Relaxed surfaces of SrZrO3 (Pnma)

Miller indices refer to the conventional cell with roughly a = 5.8 Å, b = 8.2 Å, c = 5.8 Å. A slab's termination, or an adsorbate's site, needn't be the most stable one. Unless it was free, the lattice is the bulk crystal's, which may come from another functional.

A (121) slab (48 O, 16 Sr and 16 Zr atoms), relaxed in r2SCAN+rVV10:
80
Lattice="8.2032 0 0 -0.0635 11.5901 0 0 0 26.6648" pbc="T T F"
O 4.038 1.813 8.002
O 8.089 3.915 8.049
O 4.138 7.64 8.046
O 8.088 9.738 8.02
O 2.062 5.671 8.711
Sr 2.067 2.983 8.806
Sr 6.101 2.874 8.942
Sr 2.075 8.725 8.882
Sr 6.2 8.564 9.009
O 2.058 11.286 8.988
Zr 4.11 0.211 9.077
O 6.223 0.295 9.074
Zr 0.035 5.549 9.075
Zr 4.059 6.016 9.087
Zr -0.045 11.349 9.069
O 6.159 5.844 9.187
O 3.99 4.032 10.094
O 0.178 7.536 10.066
O 4.314 9.846 10.107
O 0.384 1.682 10.165
O 3.941 1.113 10.824
O 0.175 4.662 10.829
O 3.84 6.932 10.81
O 7.996 10.435 10.81
O 6.194 2.799 11.525
Sr 6.131 0.091 11.84
O 6.16 8.305 11.846
Zr 0.012 8.587 11.845
Zr 4.117 8.758 11.844
Sr 1.964 0.013 11.879
Zr 0.049 2.813 11.859
Zr 4.148 2.963 11.859
O 2.052 9.04 11.917
Sr 6.271 5.753 11.954
Sr 2.131 5.673 12.062
O 2.096 2.971 12.238
O 8.057 1.154 13.073
O 4.34 4.633 13.051
O 0.236 6.942 13.058
O 4.422 10.351 13.113
O 4.343 1.706 13.592
O 7.915 4.099 13.552
O 3.898 7.508 13.607
O 7.996 9.817 13.614
O 2.038 11.479 14.427
Sr 2.003 8.777 14.602
O 2.081 5.41 14.748
Sr 6.066 8.697 14.71
Zr 4.148 0.047 14.806
Sr 2.233 2.847 14.785
Sr 6.27 2.77 14.825
Zr 0.017 5.692 14.82
Zr 4.121 5.863 14.82
O 6.177 6.145 14.819
Zr -0.015 11.487 14.806
O 6.206 0.061 15.139
O 0.256 1.748 15.84
O 3.958 9.788 15.836
O 4.341 4.016 15.854
O 0.293 7.518 15.854
O 3.812 1.178 16.499
O 8.022 4.605 16.558
O 3.955 6.914 16.599
O 0.144 10.418 16.57
O 6.177 8.606 17.478
Zr 0.087 2.649 17.588
O 6.177 2.565 17.59
Zr 4.178 3.101 17.596
Zr 0.074 8.434 17.578
Zr 4.098 8.901 17.59
O 2.075 3.164 17.677
Sr 6.136 5.887 17.656
Sr 6.235 11.576 17.722
Sr 2.058 5.725 17.783
Sr 2.066 11.467 17.858
O 2.072 8.78 17.953
O 4.249 4.712 18.645
O -0.004 6.811 18.619
O 4.248 10.535 18.616
O 0.159 1.047 18.663

A (101) slab (36 O, 12 Sr and 12 Zr atoms), relaxed in r2SCAN+rVV10 with the first 20 atoms held:
60
Lattice="8.1879 0 0 0 8.2032 0 0 0 26.1941" pbc="T T F"
O 2.047 3.779 11.801
O 4.417 1.957 11.887
O 7.864 1.957 11.887
O 6.141 7.724 11.957
Zr 0 4.006 12.187
Zr 4.094 4.006 12.187
Zr 0 8.108 12.187
Zr 4.094 8.108 12.187
O 2.047 0.289 12.417
O 0.323 6.056 12.487
O 3.77 6.056 12.487
O 6.141 4.234 12.573
Sr 6.141 2.041 14.083
Sr 6.141 6.197 14.138
O 4.417 0.189 14.239
O 7.864 0.189 14.239
O 0.323 3.69 14.237
O 3.77 3.69 14.237
Sr 2.047 5.886 14.338
Sr 2.047 1.838 14.393
O 2.047 8.173 7.709
O 6.141 3.844 7.919
O 4.19 6.074 7.943
O 8.091 6.074 7.943
Zr 4.12 4.049 8.193
Zr 8.162 4.049 8.193
Zr 0.07 8.103 8.16
Zr 4.024 8.103 8.16
O 6.141 0.008 8.336
O 2.047 4.059 8.424
O 0.068 1.972 8.451
O 4.026 1.972 8.451
Sr 6.141 2.019 9.927
Sr 6.141 6.168 9.877
Sr 2.047 1.896 10.088
O 4.397 4.338 10.137
O 7.885 4.338 10.137
O 0.337 7.841 10.115
O 3.757 7.841 10.115
Sr 2.047 5.924 10.177
O 2.047 7.776 15.998
O 6.141 3.558 16.058
O 4.484 6.036 16.066
O 7.798 6.036 16.066
Zr 0.014 3.981 16.323
Zr 4.08 3.981 16.323
Zr 4.12 8.086 16.335
Zr 8.162 8.086 16.335
O 2.047 4.439 16.488
O 0.391 1.927 16.55
O 3.703 1.927 16.55
O 6.141 0.189 16.735
Sr 6.141 2.252 18.148
Sr 6.141 6.022 18.101
Sr 2.047 1.558 18.29
O 4.448 4.144 18.326
O 7.834 4.144 18.326
Sr 2.047 6.099 18.253
O 0.368 7.869 18.348
O 3.726 7.869 18.348

A (001) slab (24 O, 8 Sr and 8 Zr atoms), relaxed in r2SCAN+rVV10:
40
Lattice="5.823 0 0 0 8.1879 0 0 0 26.5321" pbc="T T F"
O 4.795 0.048 8.024
O 4.795 4.046 8.024
O 2.655 6.141 8.522
Sr 0.125 6.141 8.707
Sr 0.142 2.047 8.886
O 2.716 2.047 8.988
Zr 3.126 4.145 8.978
Zr 3.126 8.137 8.978
O 1.18 4.273 10.109
O 1.18 8.009 10.109
O 3.997 4.352 10.731
O 3.997 7.93 10.731
O 5.6 2.047 11.384
Zr 0.025 0.015 11.785
Sr 3.052 2.047 11.847
Zr 0.025 4.079 11.785
Sr 2.701 6.141 11.868
O 0.068 6.141 12.18
O 1.64 0.31 13.033
O 1.64 3.784 13.033
O 4.551 0.31 13.499
O 4.551 3.784 13.499
O 2.98 6.141 14.352
Zr 2.937 0.015 14.747
Sr 0.141 2.047 14.685
Zr 2.937 4.079 14.747
Sr 5.612 6.141 14.664
O 2.688 2.047 15.148
O 1.086 4.352 15.801
O 1.086 7.93 15.801
O 4.092 4.273 16.423
O 4.092 8.009 16.423
O 5.628 2.047 17.544
Sr 3.053 2.047 17.646
Zr 0.214 4.145 17.554
Zr 0.214 8.137 17.554
Sr 3.037 6.141 17.825
O 5.566 6.141 18.01
O 1.884 0.048 18.508
O 1.884 4.046 18.508

A (100) slab (24 O, 8 Sr and 8 Zr atoms), relaxed in r2SCAN+rVV10:
40
Lattice="5.778 0 0 0 8.1879 0 0 0 26.6214" pbc="T T F"
O 1.842 4.165 8.015
O 1.842 8.117 8.015
Sr 2.89 2.047 8.741
O 5.371 6.141 8.68
O 0.039 2.047 8.933
Zr 0.187 4.159 8.995
Sr 2.955 6.141 9.009
Zr 0.187 8.123 8.995
O 4.032 0.205 10.104
O 4.032 3.889 10.104
O 1.098 4.366 10.738
O 1.098 7.916 10.738
Sr 5.736 2.047 11.686
Zr 2.935 4.099 11.816
O 3.254 6.141 11.777
Zr 2.935 8.183 11.816
O 2.469 2.047 11.901
Sr 0.018 6.141 12.144
O 4.543 0.298 13.069
O 4.543 3.796 13.069
O 1.654 4.392 13.552
O 1.654 7.89 13.552
Sr 2.907 2.047 14.477
O 5.358 6.141 14.721
Zr 0.046 0.005 14.806
O 0.365 2.047 14.845
Zr 0.046 4.089 14.806
Sr 2.847 6.141 14.935
O 3.987 0.272 15.884
O 3.987 3.822 15.884
O 1.143 4.298 16.518
O 1.143 7.983 16.518
Zr 3.076 0.065 17.627
Sr 0.066 2.047 17.612
Zr 3.076 4.029 17.627
O 2.928 6.141 17.688
O 2.482 2.047 17.942
Sr 0.001 6.141 17.881
O 4.731 0.071 18.606
O 4.731 4.023 18.606

A (010) slab (24 O, 8 Sr and 8 Zr atoms), relaxed in r2SCAN+rVV10 with the first 14 atoms held:
40
Lattice="5.778 0 0 0 5.823 0 0 0 30.0523" pbc="T T F"
Zr 0 0 12.117
Zr 2.889 2.911 12.117
O 1.233 1.668 12.441
O 1.656 4.579 12.441
Sr 2.851 0.181 14.164
O 3.323 2.801 14.164
Sr 0.038 3.093 14.164
O 5.344 5.713 14.164
O 1.233 1.668 15.888
O 1.656 4.579 15.888
Zr 0 0 16.211
Zr 2.889 2.911 16.211
O 4.122 1.243 16.535
O 4.545 4.155 16.535
O 1.336 1.551 7.811
O 1.553 4.463 7.811
Zr 2.824 2.88 8.106
Zr 0.065 5.792 8.106
O 4.264 1.383 8.339
O 4.403 4.295 8.339
Sr 5.712 2.792 9.948
Sr 2.955 5.703 9.948
O 0.421 0.055 10.058
O 2.468 2.967 10.058
O 4.126 1.245 11.779
O 4.541 4.157 11.779
Sr 5.75 2.73 18.24
Sr 2.917 5.641 18.24
O 0.413 0.108 18.259
O 2.476 3.019 18.259
O 4.054 1.175 20.054
O 4.613 4.086 20.054
Zr 0.016 0.025 20.347
Zr 2.873 2.936 20.347
O 1.153 1.751 20.597
O 1.736 4.663 20.597
Sr 3.003 0.241 22.198
Sr 5.664 3.153 22.198
O 3.261 2.746 22.349
O 5.406 5.657 22.349

A (140) slab (72 O, 24 Sr and 24 Zr atoms), relaxed in r2SCAN+rVV10:
120
Lattice="5.778 0 0 0 24.6891 0 0 0 26.5172" pbc="T T F"
O 5.214 2.665 7.607
O 0.73 15.048 7.679
O 1.711 5.537 7.879
O 3.864 17.584 7.948
O 0.385 22.945 8.023
O 5.383 10.671 8.069
Zr 0.1 4.346 8.197
Sr 2.975 10.65 8.224
Zr 5.64 16.656 8.247
Sr 2.78 22.782 8.197
Sr 0.044 0.597 8.753
O 2.535 0.631 8.906
O 4.338 5.336 8.914
O 4.273 20.652 8.853
Zr 2.82 6.814 9.014
O 1.726 8.558 9
O 3.255 13.021 8.974
Sr 5.748 13.046 8.952
O 1.26 17.827 8.966
Zr 2.975 19.105 9.037
Sr 2.668 15.527 9.468
Sr 3.098 3.135 9.648
O 4.423 8.041 9.578
O 1.586 20.58 9.564
Zr 0.014 9.611 9.676
Zr 5.751 21.924 9.667
O 0.678 3.704 9.976
O 5.097 15.834 9.956
O 4.22 23.261 10.131
O 1.338 11.158 10.255
O 4.183 10.773 10.615
O 1.39 23.293 10.655
Zr 2.911 0.056 10.807
O 4.574 1.413 10.817
O 3.432 18.553 10.84
O 2.35 6.343 10.85
Zr 2.874 12.421 10.888
Sr 5.647 6.21 11.019
O 1.467 13.986 10.967
Sr 0.138 18.709 11.079
O 1.643 1.479 11.664
Sr 2.902 8.895 11.673
O 4.44 13.518 11.687
O 5.385 21.128 11.719
Zr 0.019 2.775 11.821
O 0.383 8.916 11.794
Sr 2.868 21.443 11.767
O 4.145 4.135 11.864
Zr 5.76 15.118 11.885
O 1.324 16.738 12.061
Sr 5.719 11.555 12.648
Sr 0.071 24.133 12.662
O 1.23 4.171 12.77
Zr 2.837 5.464 12.821
O 4.244 16.236 12.757
Zr 2.927 17.801 12.837
O 3.381 24.021 12.764
O 4.312 6.934 12.95
O 2.407 11.845 12.899
O 1.683 19.511 12.997
O 4.572 18.974 13.52
O 5.296 1.951 13.618
O 1.423 6.863 13.567
Zr 5.726 8.332 13.696
O 4.119 9.625 13.748
Zr 0.038 20.684 13.681
O 0.492 14.464 13.753
O 1.355 22.249 13.76
Sr 2.83 2.241 13.87
Sr 2.96 14.352 13.855
O 4.213 21.748 14.457
Zr 2.871 23.367 14.632
O 3.272 4.881 14.723
O 1.256 9.661 14.653
Zr 2.908 11.021 14.696
O 1.551 0.278 14.831
Sr 0.013 4.901 14.844
Sr 5.757 17.042 14.75
O 2.496 17.358 14.798
O 4.532 12.317 14.853
Sr 3.027 19.776 15.439
Sr 2.758 7.586 15.498
O 4.356 24.499 15.55
Zr 5.763 1.375 15.629
O 5.239 7.453 15.667
O 1.685 12.383 15.7
Zr 0.022 13.74 15.711
O 0.543 19.933 15.677
O 1.294 3.023 15.902
O 4.279 15.192 15.862
O 4.227 2.638 16.263
O 1.331 15.224 16.386
O 3.567 10.092 16.541
O 2.208 22.651 16.562
Zr 2.903 4.185 16.841
O 1.534 5.755 16.94
Sr 0.209 10.661 16.869
Zr 2.862 16.561 16.851
O 4.475 17.905 16.953
Sr 5.557 22.958 17.05
O 0.366 0.775 17.543
O 4.615 5.238 17.518
Zr 5.709 6.982 17.503
Zr 0.086 19.381 17.48
Sr 2.859 0.75 17.565
O 1.449 8.46 17.603
O 5.424 13.165 17.611
O 4.149 20.658 17.551
O 1.384 17.833 17.664
Sr 2.933 13.199 17.764
Sr 0.086 3.146 18.294
Zr 2.989 9.45 18.32
Sr 5.669 15.703 18.32
Zr 2.751 21.829 18.27
O 2.494 3.125 18.449
O 3.274 15.54 18.494
O 4.6 8.259 18.639
O 0.975 20.901 18.569
O 3.619 23.437 18.838
O 2.325 11.131 18.911

A (051) slab (84 O, 28 Sr and 28 Zr atoms), relaxed in r2SCAN+rVV10:
140
Lattice="5.823 0 0 0 30.028 0 0 0 26.4784" pbc="T T F"
O 3.273 28.686 7.282
O 2.897 11.058 7.718
O 4.219 25.4 7.788
Zr 2.939 26.916 7.84
O 1.07 26.22 7.946
O 2.766 2.881 8.245
O 0.229 17.833 8.211
Sr 0.304 3.228 8.265
Sr 2.742 18.135 8.309
Zr 0.038 24.558 8.647
Zr 2.905 9.467 8.705
Sr 3.21 0.529 8.76
O 5.728 0.948 8.824
O 3.068 15.755 8.814
Sr 5.613 15.634 9.022
O 4.39 8.149 9.154
O 1.297 8.384 9.218
O 1.634 23.327 9.167
O 4.705 5.028 9.332
O 1.634 5.43 9.322
O 4.116 19.989 9.332
O 1.39 20.391 9.262
O 4.547 23.042 9.33
Zr 0.046 6.699 9.438
Zr 2.966 21.691 9.411
Sr 2.712 12.792 9.464
Zr 0.036 18.934 9.848
O 2.985 27.306 9.817
Sr 0.228 27.861 9.8
Zr 2.997 3.925 9.887
O 0.266 12.423 9.851
O 3.068 10.437 10.42
O 5.716 25.446 10.39
Sr 5.729 10.116 10.587
O 1.712 17.785 10.614
Sr 3.14 24.926 10.588
O 1.332 2.796 10.71
O 4.599 17.374 10.703
Zr 0.07 1.108 10.794
O 4.273 2.483 10.824
Zr 2.913 16.037 10.845
O 1.739 29.81 10.833
O 1.149 14.946 10.968
O 4.096 14.331 11.086
O 4.645 29.451 11.057
Sr 0.196 22.27 11.223
Sr 2.811 7.304 11.278
O 0.075 6.794 11.394
O 2.872 21.777 11.381
Zr 0.018 13.328 11.624
Zr 2.99 28.391 11.698
O 3.105 4.924 11.901
O 5.735 19.894 11.857
Sr 5.702 4.335 12.02
Sr 3.157 19.259 11.98
O 1.29 27.241 12.267
O 1.69 12.217 12.4
O 1.331 9.23 12.45
O 4.656 11.768 12.465
O 1.671 24.24 12.452
O 4.217 26.847 12.462
O 4.208 8.885 12.599
Zr 2.959 10.627 12.582
O 4.588 23.905 12.595
Zr 0.045 25.575 12.562
Sr 2.813 1.721 12.752
Sr 0.201 16.681 12.78
O 2.853 16.32 12.926
O 0.159 1.264 12.972
Zr 0.032 7.84 13.238
Zr 2.943 22.757 13.24
O 3.07 29.333 13.506
O 5.765 14.277 13.552
Sr 3.113 13.917 13.699
Sr 5.725 28.876 13.727
Zr 2.957 5.022 13.916
O 1.676 6.692 13.883
Zr 0.048 19.97 13.896
O 1.296 21.713 13.879
O 1.306 3.751 14.017
O 4.583 6.357 14.027
O 1.744 18.829 14.014
O 4.242 21.367 14.028
O 4.602 18.38 14.078
O 4.201 3.356 14.212
Sr 0.245 11.338 14.498
Sr 2.79 26.262 14.458
O 2.824 10.704 14.621
O 0.193 25.673 14.578
Zr 0.079 2.206 14.781
Zr 2.93 17.27 14.854
O 5.784 8.821 15.098
O 2.987 23.804 15.084
Sr 5.723 23.294 15.2
Sr 3.107 8.327 15.256
O 1.733 1.146 15.422
O 1.184 16.267 15.392
O 4.061 15.651 15.51
O 4.651 0.787 15.645
Zr 0.002 14.56 15.633
O 1.362 28.114 15.654
Zr 2.982 29.49 15.684
O 1.687 13.224 15.776
O 4.244 27.802 15.768
Sr 0.228 5.671 15.891
O 4.624 12.813 15.864
Sr 2.817 20.482 15.891
O 2.804 5.151 16.089
O 0.156 20.16 16.059
Zr 2.947 11.663 16.631
O 3.177 18.174 16.628
Zr 0.085 26.673 16.591
Sr 3.14 2.737 16.678
O 0.074 3.292 16.661
Sr 5.623 17.805 17.015
Zr 2.958 23.898 17.041
O 1.635 7.556 17.148
Zr 0.054 8.906 17.068
O 1.205 10.608 17.146
O 1.793 25.57 17.147
O 4.301 10.207 17.217
O 4.545 25.167 17.156
O 4.546 7.27 17.312
O 4.208 22.213 17.26
O 1.479 22.449 17.324
Sr 2.702 14.963 17.457
Sr 0.299 0.04 17.718
O 0.157 14.843 17.664
O 2.816 29.65 17.654
Zr 2.95 6.039 17.832
Zr 5.817 21.13 17.774
Sr 5.654 12.462 18.169
Sr 3.216 27.369 18.213
O 5.678 27.716 18.234
O 3.141 12.764 18.267
O 3.982 4.378 18.533
Zr 0.028 3.681 18.638
O 1.307 5.198 18.691
O 5.808 19.539 18.761
O 0.362 1.912 19.197

A (213) slab (84 O, 28 Sr and 28 Zr atoms), relaxed in r2SCAN+rVV10 with the first 51 atoms held:
140
Lattice="11.5903 0 0 -2.9471 15.0788 0 0 0 26.3649" pbc="T T F"
O 6.974 0.577 11.119
Sr 8.736 8.287 11.279
O 5.287 8.403 11.349
O -0.083 7.996 11.466
Sr 2.759 8.531 11.475
O 1.177 0.742 11.696
Zr -0.089 14.565 11.739
Zr 5.706 14.565 11.739
O 1.592 13.309 11.783
Sr 0.01 5.52 12.004
O 2.852 6.055 12.013
O 9.072 5.648 12.13
Sr 5.623 5.764 12.2
O -1.263 12.972 12.429
O 7.385 13.474 12.36
O 1.207 10.432 12.507
Zr 2.814 11.777 12.528
Zr 8.609 11.777 12.528
O 4.421 13.121 12.548
O 6.891 10.581 12.626
O -1.757 10.08 12.696
Sr 2.951 2.71 12.855
O -0.497 2.826 12.925
O 5.723 2.419 13.043
Sr 8.565 2.954 13.051
Zr -0.078 8.988 13.316
Zr 5.717 8.988 13.316
O 4.036 10.245 13.272
O 7.398 7.732 13.359
O 8.658 0.479 13.589
Sr 2.869 15.022 13.58
O 3.288 0.071 13.706
Sr 11.429 0.188 13.776
O 1.601 7.897 13.936
O 4.543 7.396 14.005
O 7.013 4.855 14.083
Zr 2.825 6.2 14.104
Zr 8.62 6.2 14.104
O -1.364 7.545 14.125
O 1.107 5.004 14.203
O 4.049 4.503 14.272
Sr 5.81 12.212 14.431
O 2.362 12.329 14.502
O 8.582 11.921 14.619
Sr -0.167 12.456 14.627
O 9.842 4.668 14.849
O 1.614 2.155 14.935
Zr -0.067 3.412 14.892
Zr 5.728 3.412 14.892
Sr 8.675 9.446 15.157
O -0.073 9.981 15.165
O 0.745 14.818 7.523
O 5.947 15.039 7.516
O -1.791 12.099 7.613
Zr 5.632 13.218 7.932
O 7.018 11.802 8.019
O 3.795 12.436 7.994
Zr -0.134 13.188 7.99
O 2.793 4.053 8.342
Sr 0.295 4.169 8.338
O 8.151 4.245 8.288
Sr 5.724 4.398 8.45
O 4.525 9.47 8.699
Zr 8.667 10.753 8.654
O 1.228 11.993 8.714
Sr 2.977 1.687 8.82
Zr 2.909 10.685 8.77
O 5.806 1.993 8.94
O 0.459 1.747 9.013
Sr 8.468 1.878 8.955
O 4.347 6.449 9.278
O 1.562 9.225 9.304
O -1.355 9.529 9.266
O 9.954 6.649 9.447
O 7.334 9.265 9.357
Sr 2.64 14.358 9.447
O 1.154 6.223 9.506
Zr -0.051 7.898 9.484
Zr 5.706 7.944 9.46
O -0.663 13.848 9.789
Sr 8.458 14.286 9.793
O 5.771 13.504 9.907
Zr 2.89 5.115 10.028
Zr 8.665 5.094 9.99
O 7.011 6.434 10.04
O 10.341 3.82 10.194
O 8.658 11.681 10.403
Sr 5.849 11.097 10.458
O 3.341 11.07 10.626
Sr -0.17 11.291 10.687
O 4.509 3.968 10.764
O 9.921 0.911 10.893
Zr -0.029 2.282 10.923
O 7.411 3.565 10.894
O 1.538 3.693 10.922
O 4.04 0.993 10.983
Zr 5.786 2.31 10.953
O 6.185 9.583 15.288
Sr 2.739 9.767 15.349
O 7.406 2.263 15.429
O 10.383 1.761 15.514
Zr 8.648 0.625 15.663
Zr 2.838 0.69 15.706
O 4.484 1.928 15.731
O -1.689 14.298 15.75
O 4.022 14.417 15.768
O 6.891 13.952 15.877
Sr -0.057 6.439 16.087
O 8.089 6.854 16.058
O 2.678 6.367 16.192
Sr 5.606 6.649 16.173
O 1.095 14.146 16.447
O 4.425 11.513 16.624
Zr 2.766 12.89 16.641
Zr 8.545 12.886 16.596
O 5.908 4.323 16.72
O 0.305 3.947 16.828
Sr 8.445 4.018 16.942
Sr 2.802 3.905 17.093
Zr -0.104 10.094 17.14
O 4.128 8.645 17.244
Zr 5.756 10.018 17.165
O 1.542 11.245 17.165
O -1.297 11.757 17.168
O 9.855 8.78 17.293
Sr 5.987 0.982 17.449
O 7.135 11.474 17.379
Sr -0.113 1.336 17.621
O 0.968 8.323 17.591
O 8.601 0.94 17.696
O 2.36 1.17 17.658
Zr 2.716 7.366 17.91
Zr 8.487 7.481 17.91
O 6.72 8.42 18.072
Sr 5.736 13.594 18.156
O 3.278 13.771 18.333
Sr -0.487 13.865 18.28
O 8.594 14.009 18.251
O 9.034 5.778 18.509
O 3.009 5.753 18.819
